Relaxed structures: LaSi on amorphous HfO2

The learned potential PET-MAD made the oxide and the electrode by melting and quenching. DFT then relaxed the atoms toward forces of 0.1 eV/Å.

A periodic stack of oxide and electrode (Hf42La24O84Si24), relaxed in r2SCAN:
174
Lattice="10.5 0 0 0 10.5 0 0 0 26.7364" pbc="T T T"
O 10.397 9.399 0.024
Hf 1.641 0.061 0.083
O 8.603 2.718 0.263
Hf 3.898 5.333 0.319
Hf 5.263 10.288 0.45
O 1.321 1.95 0.95
O 6.72 8.931 0.94
Hf 6.956 6.873 1.041
O 0.055 7.138 1.212
O 5.871 5.012 1.323
O 0.554 4.34 1.511
O 9.012 0.275 1.606
O 3.36 6.562 1.883
O 1.611 9.679 1.933
O 3.525 4.065 1.998
Hf 10.112 8.993 2.131
O 4.382 9.278 2.109
O 5.921 0.816 2.191
O 8.385 6.015 2.4
Hf 1.878 3.051 2.593
Hf 10.332 5.692 2.788
O 6.06 7.137 2.816
O 8.271 8.461 2.941
Hf 2.88 8.295 2.967
Hf 6.299 9.357 3.202
Hf 9.024 1.393 3.288
Hf 4.761 5.396 3.28
O 0.497 1.773 3.362
O 8.789 3.315 3.383
O 0.756 7.477 3.486
O 3.009 1.652 3.638
Hf 4.976 1.695 3.776
O 5.683 3.571 3.783
O 1.099 4.368 4.043
O 10.156 10.026 3.973
O 7.579 0.273 4.242
Hf 7.834 6.897 4.255
O 3.934 7.188 4.326
O 5.028 10.321 4.607
O 9.421 5.699 4.699
O 2.181 9.276 4.756
Hf 1.309 0.717 4.858
O 6.195 5.79 4.943
O 3.799 4.655 5.008
O 6.54 8.343 5.109
Hf 9.32 3.696 5.305
O 9.496 1.597 5.442
Hf 0.64 7.987 5.49
O 9.092 8.092 5.58
O 5.402 1.996 5.815
Hf 8.816 10.116 5.766
O 1.713 2.28 6.009
Hf 5.614 4.016 6.004
Hf 2.013 4.492 5.974
Hf 5.024 7.299 5.969
O 1.729 6.47 6.07
O 7.657 3.929 6.276
O 0.354 9.987 6.477
Hf 5.507 0.143 6.635
O 0.05 4.171 6.824
O 4.471 8.949 6.93
O 7.39 10.198 7.181
La 2.328 9.266 7.947
Si 5.299 5.658 8.175
La 0.791 2.341 8.297
Si 3.693 3.835 8.254
La 8.45 5.08 8.309
Si 4.007 1.458 8.768
Si 0.095 7.175 8.905
La 8.399 9.284 9.394
Si 8.411 1.95 9.566
Si 6.21 6.949 9.968
Si 0.475 4.837 10.086
La 2.882 6.44 10.169
Si 2.276 0.479 10.266
La 5.992 3.521 10.413
Si 0.755 8.806 10.489
La 5.282 9.984 10.688
Si 9.178 3.648 11.048
La 2.622 3.126 11.791
La 9.277 6.601 11.758
La 9.765 0.921 12.224
Si 3.031 10.443 12.445
Si 7.592 9.122 12.586
La 5.164 6.609 12.961
Si 2.142 6.111 13.312
La 0.661 8.836 13.513
Si 5.234 3.572 13.676
La 8.265 3.942 14.14
La 5.456 0.467 14.188
Si 1.993 1.119 14.158
Si 0.242 6.095 14.798
Si 8.436 1.128 15.175
La 7.599 7.633 15.317
La 2.66 3.855 15.377
Si 5.573 5.057 15.594
La 3.031 7.435 16.1
Si 10.398 8.038 16.386
La 0.504 0.58 16.771
Si 8.915 2.827 16.842
Si 5.465 9.22 16.876
La 5.955 1.9 17.191
Si 7.5 4.79 17.196
La 0.122 5.239 17.725
Si 2.992 2.232 18.237
La 7.966 8.091 18.582
Si 0.73 8.195 18.639
La 4.56 5.229 18.696
La 3.611 9.46 19.202
O 6.412 1.655 19.693
La 8.568 2.716 19.702
O 8.48 10.098 20.009
O 0.023 4.516 20.178
O 0.101 1.493 20.284
O 5.971 8.59 20.318
Hf 4.494 2.344 20.434
Hf 1.515 3.024 20.506
O 7.892 6.681 20.508
Hf 10.412 10.002 20.625
O 3.25 4.25 20.666
O 5.166 6.109 20.819
Hf 6.646 10.428 20.791
O 4.6 0.236 21.078
Hf 9.506 5.874 21.332
O 1.868 9.658 21.405
O 2.805 1.85 21.548
O 10.123 8.028 21.721
Hf 6.441 7.297 21.813
O 8.429 4.123 21.862
O 5.523 3.521 21.993
O 6.893 1.211 22.308
Hf 4.184 5.111 22.283
Hf 1.59 7.902 22.485
O 0.859 3.165 22.603
Hf 3.214 0.246 22.667
O 2.389 6.073 22.654
O 7.069 9.184 22.677
O 9.914 10.475 22.703
Hf 7.213 3.096 22.972
O 8.073 6.735 23.107
O 10.423 5.804 23.154
O 3.303 8.753 23.289
O 5.102 6.692 23.398
Hf 9.111 8.553 23.605
Hf 10.448 1.675 23.688
O 3.388 3.871 23.699
O 4.72 1.144 23.861
Hf 1.434 4.637 23.993
Hf 6.623 0.183 24.124
O 1.998 1.065 24.112
O 0.674 8.386 24.128
O 8.244 1.661 24.253
O 9.948 3.58 24.59
O 7.132 4.185 24.629
Hf 8.9 5.507 24.666
Hf 4.12 7.781 24.949
O 8.22 9.733 25.003
Hf 3.592 2.357 25.09
O 9.258 7.395 25.291
O 5.322 9.376 25.268
O 2.729 6.239 25.567
O 0.005 1.243 25.714
O 1.96 3.444 25.671
O 0.282 5.441 25.737
O 4.833 3.598 26.137
Hf 0.732 7.471 26.071
O 2.499 8.773 26.109
O 6.593 1.063 26.187
Hf 8.666 0.636 26.398
O 5.217 6.797 26.425
O 7.939 5.468 26.545
O 3.579 0.855 26.58
Hf 0.133 3.312 26.59
Hf 6.865 3.774 26.632

A periodic stack of oxide and electrode (Hf42La24O84Si24), relaxed in r2SCAN:
174
Lattice="10.5 0 0 0 10.5 0 0 0 26.8641" pbc="T T T"
Hf 7.552 0.034 0.112
O 4.815 0.85 0.182
Hf 5.488 2.932 0.325
O 9.554 7.575 0.308
O 7.434 1.943 0.683
O 1.133 5.604 1.064
O 9.432 10.013 1.061
Hf 2.647 7.205 1.188
O 3.938 8.979 1.318
O 2.446 0.756 1.572
Hf 5.694 7.993 1.636
O 7.097 6.468 1.73
Hf 0.522 1.016 1.814
O 10.049 2.97 1.776
O 4.346 2.544 1.979
O 6.396 9.98 1.955
O 6.468 3.853 2.089
O 4.239 6.489 2.162
Hf 4.45 0.566 2.296
Hf 9.998 8.282 2.277
Hf 8.092 2.811 2.473
O 1.553 7.99 2.629
Hf 4.576 4.492 2.72
Hf 0.383 4.643 2.752
O 9.709 6.296 2.755
O 2.398 4.364 3.054
O 8.303 8.375 3.249
O 0.327 10.081 3.261
O 8.454 1.114 3.465
Hf 7.767 6.277 3.674
O 8.661 4.3 3.808
O 5.864 8.089 3.836
O 5.717 0.988 3.893
O 0.851 2.112 3.888
O 3.353 10.499 3.958
Hf 7.098 9.92 4.067
O 5.952 5.305 4.271
O 4.265 3.308 4.505
Hf 1.945 9.085 4.511
Hf 2.294 3.319 4.895
O 0.652 4.779 4.906
Hf 9.949 0.959 4.954
O 0.465 7.635 4.966
O 3.035 7.366 5.076
O 8.656 9.875 5.42
O 8.443 6.748 5.506
Hf 4.552 0.898 5.63
Hf 4.853 8.04 5.671
O 5.953 9.805 5.787
O 0.728 10.11 5.865
O 9.225 2.481 5.972
Hf 5.368 4.444 5.999
Hf 9.229 4.648 6.021
Hf 1.537 6.239 6.218
O 2.76 1.87 6.29
O 3.088 4.743 6.325
Hf 9.649 8.274 6.33
O 3.488 9.547 6.296
O 5.694 2.422 6.43
O 7.315 4.518 6.794
O 5.378 6.508 6.801
O 1.106 7.823 7.457
La 7.643 2.218 7.894
La 1.918 10.224 7.944
Si 10.494 4.397 8.31
La 2.815 3.375 8.391
La 7.022 6.139 8.749
Si 8.828 9.408 8.839
Si 4.871 1.058 9.45
Si 0.261 2.058 9.497
La 0.173 7.123 9.491
Si 6.585 9.907 9.514
Si 5.421 3.459 9.827
Si 10.446 9.933 10.668
Si 2.065 9.015 10.907
Si 7.314 3.91 11.157
La 2.406 1.488 11.524
La 10.424 4.399 11.483
Si 2.493 6.826 11.606
La 8.387 1.255 11.664
La 4.816 9.235 11.822
La 7.96 8.79 11.972
Si 7.675 5.995 12.08
La 4.552 4.872 12.55
La 0.567 9.104 13.532
Si 1.919 3.696 13.573
Si 6.154 1.029 13.747
Si 1.6 6.144 13.686
Si 9.52 6.37 13.704
Si 0.282 1.986 13.912
La 7.678 3.673 14.562
Si 5.879 9.452 14.791
La 3.496 1.707 15.104
La 7.186 6.886 15.487
Si 4.931 4.724 15.632
La 8.501 0.321 15.711
La 3.325 7.843 15.854
La 0.463 4.731 16.125
Si 3.382 4.045 17.334
Si 6.054 9.253 17.262
La 5.774 2.055 17.552
Si 8.754 2.706 17.565
Si 8.398 5.158 17.759
La 1.338 1.373 17.99
Si 3.881 10.224 17.972
Si 2.363 6.175 18.125
La 5.582 6.069 18.735
La 9.142 7.831 19.215
Hf 9.445 3.878 19.928
Hf 7.772 1.205 20.023
O 9.905 1.786 20.118
O 5.85 2.225 20.136
O 8.186 9.712 20.118
O 2.305 1.724 20.258
La 2.794 4.156 20.282
La 2.767 8.243 20.382
Hf 4.261 0.957 20.462
O 4.976 7.495 20.604
O 5.148 4.811 20.785
O 7.571 7.298 20.852
Hf 6.356 9.099 21.018
O 7.985 3.146 21.11
O 0.498 4.532 21.113
O 1.003 9.887 21.092
Hf 0.721 1.317 21.471
O 4.372 9.824 21.475
O 2.917 5.97 21.73
O 10.065 7.351 21.741
Hf 6.052 3.369 21.915
O 7.05 0.452 22.006
O 4.172 2.382 22.175
Hf 4.946 6.252 22.28
Hf 0.909 5.863 22.646
O 6.896 5.257 22.739
Hf 8.208 6.978 22.799
O 1.875 7.865 22.8
Hf 0.164 9.056 22.762
O 9.868 0.543 22.892
O 6.324 8.155 22.922
O 1.375 2.308 23.087
O 9.428 5.358 23.336
O 4.615 4.539 23.524
O 6.809 2.678 23.722
Hf 7.923 0.946 23.759
Hf 3.168 3.029 23.909
O 9.076 8.589 23.94
O 1.884 4.781 24.046
O 4.36 7.017 24.135
O 9.169 2.594 24.413
Hf 8.05 4.26 24.417
O 1.119 9.661 24.459
O 7.36 6.769 24.784
O 0.61 6.967 24.838
Hf 2.518 7.858 24.75
Hf 0.447 1.595 24.878
O 2.686 1.34 24.991
Hf 5.879 8.428 24.969
O 6.67 10.385 25.021
O 3.991 9.226 25.278
O 9.094 0.268 25.494
Hf 4.674 5.344 25.556
O 4.128 3.378 25.72
O 0.896 3.215 25.882
Hf 10.271 9.081 25.937
O 6.604 4.528 26.005
Hf 0.785 5.178 25.952
O 9.201 5.053 26.071
O 2.824 6.241 26.127
Hf 2.973 0.071 26.481
O 0.814 0.517 26.637
O 5.416 6.998 26.563
Hf 7.825 6.44 26.707
O 1.767 8.616 26.677
O 7.107 8.556 26.791

A periodic stack of oxide and electrode (Hf42La24O84Si24), relaxed in r2SCAN:
174
Lattice="10.5 0 0 0 10.5 0 0 0 26.893" pbc="T T T"
O 5.988 0.994 0.062
Hf 0.595 4.52 0.531
O 7.32 3.116 0.81
Hf 5.53 9.646 0.827
O 4.175 2.898 1.182
O 1.549 6.415 1.234
O 3.7 0.143 1.274
O 9.866 3.038 1.339
O 6.803 5.667 1.294
O 9.606 5.795 1.404
O 6.86 8.146 1.389
Hf 10.032 0.95 1.505
O 4.132 6.581 1.519
O 1.59 9.201 1.466
Hf 5.898 2.023 1.872
O 1.928 4.115 2.003
Hf 0.146 7.733 2.11
O 9.483 9.449 2.056
Hf 8.199 4.405 2.21
O 6.725 0.159 2.297
O 1.338 1.056 2.699
O 4.705 8.848 2.711
Hf 5.854 7.003 2.757
Hf 2.875 2.6 2.934
Hf 2.893 9.658 2.948
Hf 2.846 5.828 3.011
O 7.077 2.926 3.25
O 4.565 1.51 3.399
O 1.847 7.879 3.49
Hf 7.952 9.769 3.539
O 9.303 1.015 3.625
O 3.982 4.178 3.679
O 6.914 5.498 3.746
O 9.682 7.354 3.836
O 9.245 4.15 4.039
O 7.141 8.047 4.151
O 4.378 6.56 4.33
O 1.484 5.634 4.473
O 1.752 2.809 4.637
O 2.806 0.205 4.73
Hf 0.638 1.01 4.763
O 7.092 0.401 5.036
Hf 7.977 2.486 5.016
Hf 5.429 4.604 5.181
Hf 8.115 6.397 5.244
Hf 4.816 0.798 5.293
Hf 0.65 7.559 5.335
O 0.501 9.606 5.301
Hf 0.378 4.225 5.35
O 5.86 2.586 5.535
O 9.902 2.336 5.857
O 4.825 9.327 5.939
O 7.508 4.322 6.085
O 9.978 5.915 6.056
O 6.149 6.437 6.164
Hf 4.36 7.477 6.348
O 2.334 7.527 6.529
O 4.263 4.481 6.764
O 3.877 1.502 6.934
O 1.204 4.185 7.266
La 6.903 9.759 7.394
Si 9.201 7.991 7.542
La 2.184 10.043 7.458
Hf 2.897 3.093 7.734
La 6.187 2.678 7.984
La 9.946 2.458 8.371
La 6.919 5.937 8.396
La 0.912 6.354 8.64
Si 9.661 9.969 8.811
Si 4.903 8.076 9.073
Si 1.972 1.664 9.768
Si 7.888 0.698 10.006
Si 4.196 3.38 10.095
Si 2.768 8.563 10.06
Si 9.191 5.138 10.526
La 4.589 0.25 10.927
La 7.816 8.152 10.983
La 3.916 6.208 11.355
La 0.584 10.034 11.479
Si 0.109 6.775 11.65
La 7.095 3.358 11.768
La 1.164 3.72 11.851
Si 8.188 0.493 12.442
Si 4.064 3.172 12.437
Si 2.663 1.349 13.311
Si 5.843 7.481 13.357
Si 1.553 6.418 13.524
La 5.747 1.49 14.244
La 8.892 6.278 14.352
La 3.238 8.855 14.357
La 4.408 5.07 14.914
La 10.203 2.281 15.006
Si 7.373 3.829 15.182
La 7.251 9.43 15.2
Si 1.123 5.006 15.427
Si 2.917 1.339 15.713
Si 4.669 10.404 16.629
Si 9.154 0.391 16.899
Si 2.245 6.511 16.898
Si 6.876 5.307 17.028
Si 7.99 7.447 17.289
La 1.355 9.854 17.735
La 6.82 2.346 17.827
La 2.482 3.409 18.05
La 4.813 7.572 18.069
La 9.852 5.394 18.191
Si 10.058 2.048 18.283
Si 4.11 0.517 18.862
La 8.263 10.025 19.536
O 3.896 4.164 20.101
O 0.383 9.854 20.153
O 0.652 6.425 20.25
O 3.774 7.582 20.275
O 6.563 2.715 20.538
O 1.242 3.126 20.564
O 6.267 6.181 20.559
Hf 4.489 2.332 20.697
O 9.172 4.671 20.654
O 6.039 9.253 20.919
Hf 0.555 1.26 21.037
O 8.751 8.263 21.066
Hf 7.293 4.538 21.198
Hf 0.271 8.099 21.178
Hf 4.133 5.836 21.3
Hf 3.957 9.379 21.253
Hf 0.588 4.749 21.397
O 2.841 0.805 21.483
O 9.024 1.063 21.565
Hf 6.953 7.721 21.805
O 1.96 8.734 22.164
O 2.402 5.371 22.281
Hf 7.218 1.573 22.437
O 5.341 4.637 22.432
O 5.146 1.618 22.522
O 4.98 7.323 22.658
O 7.747 5.963 22.904
O 7.528 3.405 22.994
O 1.066 1.795 23.079
O 10.353 7.435 23.152
O 0.113 4.66 23.343
O 4.234 9.816 23.346
Hf 3.232 1.238 23.493
O 7.045 8.693 23.599
O 3.277 3.306 24.031
Hf 6.329 4.863 24.146
Hf 1.281 8.567 24.115
O 7.326 0.8 24.293
Hf 2.004 4.903 24.317
O 10.066 10.008 24.346
Hf 9.409 6.014 24.377
Hf 5.14 8.373 24.393
O 2.708 6.946 24.509
O 1.994 10.394 24.553
Hf 0.29 1.581 24.932
O 9.206 2.647 25.129
Hf 8.283 9.629 25.097
O 5.787 3.326 25.346
O 5.641 6.465 25.291
O 7.922 5.199 25.488
O 3.586 1.216 25.642
O 8.817 7.651 25.623
O 0.461 5.682 25.656
O 1.358 3.223 25.825
Hf 7.484 2.126 25.966
O 6.488 8.888 26.003
Hf 3.891 3.091 26.085
O 1.442 8.375 26.115
O 3.107 5.015 26.167
O 4.049 8.704 26.33
Hf 7.178 6.867 26.622
Hf 2.411 10.166 26.639
O 8.658 0.488 26.695
Hf 2.904 6.961 26.676
O 0.808 0.868 26.845

A periodic stack of oxide and electrode (Hf42La24O84Si24), relaxed in r2SCAN:
174
Lattice="10.5 0 0 0 10.5 0 0 0 27.033" pbc="T T T"
O 4.807 0.828 0.13
O 9.441 0.815 0.069
Hf 5.732 4.855 0.089
O 9.123 8.847 0.06
Hf 3.163 2.122 0.335
Hf 3.569 7.639 0.536
O 1.218 1.644 0.647
Hf 7.501 7.565 0.6
O 9.089 3.333 1.011
O 9.396 6.438 1.014
O 7.219 0.141 1.061
O 1.85 6.663 1.193
O 5.556 8.236 1.171
O 4.312 5.915 1.401
O 3.248 9.243 1.606
O 0.689 9.788 1.643
Hf 7.416 2.262 1.74
O 6.995 5.791 1.66
O 5.695 3.575 1.843
Hf 5.21 10.197 1.805
O 2.865 3.498 1.882
Hf 9.185 9.929 1.984
O 3.506 1.122 2.365
Hf 9.043 4.976 2.353
O 8.034 8.345 2.516
Hf 2.56 5.353 2.635
O 8.775 1.084 2.982
O 5.989 1.351 3.016
O 0.44 4.465 2.97
Hf 2.055 10.387 3.034
O 7.928 3.475 3.239
Hf 5.543 5.626 3.216
Hf 4.342 2.918 3.355
O 5.086 9.537 3.714
O 10.09 9.468 3.884
O 1.089 1.361 4.006
O 3.737 6.519 3.971
O 8.341 5.769 4.076
O 1.223 6.781 4.332
Hf 7.955 7.808 4.447
Hf 0.829 3.272 4.504
O 2.783 4.05 4.543
O 5.729 4.154 4.627
O 2.501 9.234 4.642
O 6.095 7.184 4.676
Hf 5.906 0.484 4.95
Hf 9.23 0.669 5.011
O 7.684 9.773 5.028
O 4.392 1.791 5.151
Hf 4.398 8.237 5.184
Hf 7.732 3.747 5.286
O 9.622 2.687 5.356
Hf 0.656 8.516 5.368
O 7.38 1.728 5.597
Hf 2.391 5.859 5.671
O 9.37 7.578 5.819
O 0.728 4.613 6.155
O 5.164 9.691 6.367
O 10.448 10.246 6.41
O 3.816 6.949 6.635
O 8.36 4.904 6.78
La 4.518 3.4 6.88
O 1.286 7.278 6.915
Hf 9.977 6.074 7.06
La 1.193 3.325 8.374
La 5.957 10.366 8.589
La 2.731 6.839 8.904
La 10.454 10.245 8.887
La 7.465 4.834 9.06
Si 9.178 7.569 9.06
Si 8.229 1.76 9.481
Si 3.65 1.867 9.573
Si 6.931 7.842 9.599
Si 10.428 5.569 9.733
Si 4.216 4.231 9.807
Si 1.585 1.53 10.778
Si 6.616 9.305 11.447
Si 8.513 0.251 11.497
La 5.058 6.599 11.475
La 9.71 3.237 11.639
La 6.027 2.4 11.787
La 3.647 10.094 11.925
La 9.31 7.358 11.957
Si 1.965 7.451 12.138
La 2.442 4.103 12.32
Si 7.357 5.071 12.402
La 0.661 0.195 13.452
Si 8.325 1.269 13.741
Si 3.635 7.632 13.856
Si 3.919 1.941 14.055
La 7.35 8.933 14.557
Si 0.512 3.654 14.697
Si 6.189 1.452 14.775
La 8.172 4.264 15.064
La 4.867 5.295 15.244
La 1.156 6.736 15.197
La 4.027 9.762 15.868
Si 1.185 9.935 16.316
La 2.622 2.913 16.586
Si 9.752 8.634 16.568
Si 6.999 6.743 16.691
Si 6.684 0.152 16.873
Si 6.212 2.479 16.949
La 9.447 1.313 17.037
Si 4.969 7.395 17.834
Si 3.402 5.619 17.953
Si 1.938 0.638 18.382
La 1.784 8.184 18.668
La 6.257 4.717 18.842
La 7.698 8.599 18.871
La 4.919 0.685 19.244
O 9.186 1.416 19.429
O 0.186 8.94 20.324
Hf 0.186 0.468 20.484
Hf 3.786 6.094 20.536
O 7.983 4.296 20.565
O 5.909 2.415 20.681
O 3.365 8.092 20.72
Hf 8.024 2.352 20.842
O 1.463 5.983 20.815
O 6.122 9.417 21.004
O 5.769 5.849 21.068
O 3.323 4.217 21.276
O 8.483 7.637 21.252
O 3.941 0.644 21.502
Hf 0.108 7.294 21.535
O 8.777 0.155 21.589
O 10.108 2.673 21.707
Hf 1.208 4.097 21.772
Hf 7.595 5.805 21.937
Hf 4.341 2.582 22.117
Hf 4.296 9.237 22.054
O 9.761 5.528 22.252
O 0.811 0.518 22.47
Hf 7.515 9.174 22.45
O 7.644 2.072 22.842
O 2.369 2.684 22.813
O 0.973 7.916 23.093
Hf 9.542 1.195 23.321
O 4.083 7.288 23.282
O 7.106 7.314 23.291
O 5.077 3.729 23.645
O 1.253 4.739 23.629
O 5.729 9.426 23.614
O 7.74 4.748 23.708
O 3.028 9.705 23.696
Hf 2.155 1.062 23.995
O 4.226 1.44 24.04
O 8.581 10.032 24.081
Hf 9.759 4.982 24.29
Hf 2.454 7.812 24.369
Hf 6.845 3.04 24.482
O 9.26 2.832 24.77
Hf 3.183 4.391 24.845
Hf 5.748 7.347 24.764
O 0.326 0.807 24.985
O 9.787 6.755 25.021
O 6.616 1.073 25.225
Hf 4.791 10.472 25.248
O 4.76 5.696 25.421
O 2.001 2.833 25.535
O 2.293 6.117 25.554
O 4.134 8.415 25.739
O 2.717 0.355 25.987
O 6.669 8.848 25.974
Hf 7.976 10.319 26.011
O 0.107 4.671 26.241
O 6.941 6.324 26.18
O 1.436 8.426 26.157
O 6.931 3.413 26.453
O 4.137 3.63 26.479
Hf 10.366 2.707 26.57
Hf 0.371 6.644 26.704
Hf 0.873 10.286 26.716

A periodic stack of oxide and electrode (Hf42La24O84Si24), relaxed in r2SCAN:
174
Lattice="10.5 0 0 0 10.5 0 0 0 26.4597" pbc="T T T"
Hf 7.064 6.94 0.015
Hf 6.162 3.864 0.098
Hf 0.986 1.373 0.204
Hf 2.413 4.453 0.471
Hf 0.152 8.713 0.604
Hf 8.061 1.146 0.653
O 9.837 0.036 0.796
O 9.721 2.508 0.829
O 7.914 5.143 0.761
O 0.359 5.006 0.962
O 1.853 10.138 1.017
O 6.268 2.075 1.238
O 1.742 7.793 1.588
O 1.654 2.641 1.86
O 4.298 9.478 1.862
O 5.737 4.633 1.955
O 6.968 7.282 2.005
O 7.285 10.146 2.011
O 2.673 5.403 2.135
O 9.831 7.855 2.213
Hf 10.12 3.533 2.613
Hf 1.023 6.315 2.812
O 4.173 1.455 2.934
O 8.055 3.355 2.909
Hf 7.534 5.431 2.878
Hf 2.513 9.21 2.942
Hf 5.645 2.961 3.07
O 9.617 5.409 3.147
Hf 8.187 8.584 3.056
Hf 5.545 10.405 3.224
O 1.631 0.377 3.666
Hf 2.47 2.409 3.756
O 9.873 2.131 4.009
O 1.204 4.188 4.012
O 6.572 1.463 4.137
O 1.62 7.771 4.207
O 4.093 3.481 4.354
O 7.983 6.899 4.368
O 4.074 9.415 4.37
O 9.305 9.65 4.407
O 6.602 4.362 4.453
O 6.663 9.151 4.476
O 4.976 6.411 4.887
Hf 0.095 0.599 5.022
Hf 7.935 2.745 5.179
O 1.598 2.16 5.671
Hf 4.985 8.158 5.706
Hf 5.008 4.673 5.802
O 9.217 4.184 5.871
Hf 8.707 6.187 6.069
Hf 7.954 9.674 6.103
O 8.764 1.032 6.17
Hf 1.066 4.222 6.179
O 0.306 6.195 6.318
O 2.96 4.774 6.444
O 1.017 9.978 6.406
O 6.383 2.992 6.514
Hf 1.292 8.018 6.518
O 3.268 7.896 6.675
O 9.038 8.138 6.72
O 6.146 9.397 6.939
Si 6.504 6.048 7.85
La 2.154 0.912 8.061
La 3.433 6.086 8.556
La 6.141 3.016 8.826
Si 0.679 3.491 8.899
Si 1.3 8.495 9.231
La 6.083 8.989 9.257
La 9.581 6.346 9.424
Si 3.115 3.242 9.81
Si 4.395 0.83 10.067
Si 6.23 5.808 10.316
La 9.81 10.408 10.488
Si 1.444 4.889 10.821
Si 2.131 7.046 10.99
Si 4.607 7.33 11.228
Si 8.124 8.253 11.411
Si 6.877 3.735 11.729
Si 3.046 1.928 11.777
Si 8.06 5.786 12.007
La 2.856 9.567 11.985
La 9.994 3.17 12.092
La 3.88 4.691 12.491
La 6.104 1.054 12.585
La 10.433 7.025 13.164
Si 8.563 9.709 13.232
Si 0.231 10.442 13.494
La 6.318 7.82 13.69
La 7.069 4.571 14.691
La 2.157 1.919 14.78
Si 10.362 4.33 14.974
Si 1.659 9.116 14.958
La 8.667 1.726 15.145
La 4.504 9.512 15.441
Si 5.529 1.973 15.586
Si 4.145 4.112 15.862
Si 4.865 6.393 16.031
La 9.409 8.899 16.12
La 1.889 6.178 16.377
Si 0.69 3.35 17.055
Si 6.756 7.488 17.055
Si 1.736 9.968 17.288
Si 6.887 2.854 17.406
La 8.858 5.139 17.759
La 3.349 1.96 18.017
La 6.77 10.437 18.164
La 4.056 8.303 18.418
La 9.817 1.213 18.606
La 4.987 4.919 18.752
O 0.114 5.877 19.279
O 2.934 4.022 19.84
O 7.243 5.162 19.79
O 9.419 3.319 19.923
Hf 0.83 4.058 19.912
O 7.572 1.082 20.328
O 3.285 1.274 20.31
O 5.087 6.891 20.317
Hf 7.442 3.179 20.41
Hf 7.207 7.134 20.417
O 9.023 8.021 20.43
Hf 1.92 10.246 20.373
O 10.366 10.252 20.43
O 2.115 8.102 20.567
O 6.712 9.199 20.68
O 5.376 2.811 20.787
Hf 0.367 7.182 20.793
O 4.05 9.536 20.822
Hf 5.371 0.576 21.138
Hf 8.531 9.961 21.422
Hf 3.374 2.899 21.505
O 1.25 2.704 21.586
O 1.105 5.456 21.656
Hf 4 7.752 21.754
O 7.753 6.405 22.206
O 7.499 3.608 22.412
O 1.613 10.493 22.404
O 9.202 1.092 22.548
O 4.177 1.437 22.723
O 0.094 7.902 22.692
O 6.687 0.527 22.794
O 4.843 6.082 23.017
Hf 0.444 1.666 23.148
O 2.601 7.269 23.228
O 4.883 8.719 23.274
O 8.352 9.078 23.254
O 2.953 3.651 23.436
Hf 6.661 5.279 23.484
Hf 1.804 5.368 23.623
Hf 1.444 9.055 23.837
Hf 7.777 2.097 23.856
Hf 9.106 7.329 24.117
O 9.669 2.906 24.153
Hf 6.528 9.529 24.272
O 5.928 3.271 24.369
O 6.904 7.45 24.379
O 0.073 5.576 24.455
Hf 4.153 2.219 24.603
O 0.705 0.4 24.764
O 8.2 5.456 24.789
Hf 4.314 7.156 24.763
O 5.162 0.476 25.169
O 0.331 8.14 25.16
O 2.956 8.786 25.198
O 7.771 0.428 25.288
O 2.825 5.823 25.406
O 5.62 5.683 25.611
O 1.169 3.275 25.668
O 7.861 2.91 25.822
Hf 9.65 4.219 25.814
O 2.907 1.244 25.869
O 5.419 8.455 26.025
O 8.711 7.959 26.131
O 4.14 3.474 26.356
Hf 3.867 10.017 26.426
